Relaxed surfaces of GaSe (Iba2)

Miller indices refer to the conventional cell with roughly a = 11.9 Å, b = 6.0 Å, c = 10.1 Å. A slab's termination, or an adsorbate's site, needn't be the most stable one. Unless it was free, the lattice is the bulk crystal's, which may come from another functional.

A (110) slab (16 Ga and 16 Se atoms), relaxed in r2SCAN+rVV10 with the first 12 atoms held:
32
Lattice="8.4467 0 0 -2.5128 8.0643 0 0 0 24.1253" pbc="T T F"
Ga 7.849 1.863 10.521
Se 2.484 6.289 10.601
Ga 5.731 0.556 10.774
Se 0.113 4.193 10.794
Ga 4.085 4.632 11.578
Se 1.364 0.898 11.739
Se 5.667 6.322 12.387
Ga 3.009 2.559 12.473
Ga -0.616 5.227 12.946
Se 4.699 0.819 13.032
Se 6.734 3.162 13.68
Ga 1.043 6.871 13.841
Se 4.057 6.503 6.91
Se 0.241 5.335 7.253
Ga 3.906 4.121 7.482
Ga 2.094 6.711 8.106
Se 0.226 1.466 8.21
Ga 1.644 3.508 8.412
Se 3.992 0.905 8.851
Ga -1.194 5.658 9.236
Ga 1.772 0.003 9.474
Se 5.427 4.033 9.502
Se 1.69 3.212 14.573
Ga 5.468 7.127 14.697
Ga -0.181 1.534 14.791
Se 3.153 6.426 15.447
Ga 3.618 2.877 15.933
Ga 5.885 3.808 15.881
Se -1.654 5.942 16.322
Ga 5.392 0.397 16.588
Se 3.189 0.869 17.112
Se 7.119 1.947 17.092
